Relaxed surfaces of Hf4B6AgBi (P3m1)

Miller indices refer to the conventional cell with roughly a = 3.2 Å, c = 17.8 Å. A slab's termination, or an adsorbate's site, needn't be the most stable one. Unless it was free, the lattice is the bulk crystal's, which may come from another functional.

A (0001) slab (1 Ag, 6 B, 1 Bi and 4 Hf atoms), relaxed in PBEsol with the first 4 atoms held:
12
Lattice="3.1623 0 0 -1.5811 2.7386 0 0 0 30.0384" pbc="T T F"
Hf 0 0 13.431
B 1.581 0.913 15.149
B 0 1.826 15.149
Hf 0 0 16.87
Bi 1.581 0.913 7.516
Hf 0 0 10.059
B 1.581 0.913 11.719
B 0 1.826 11.712
B 1.581 0.913 18.59
B 0 1.826 18.583
Hf 0 0 20.257
Ag 0 1.826 22.5
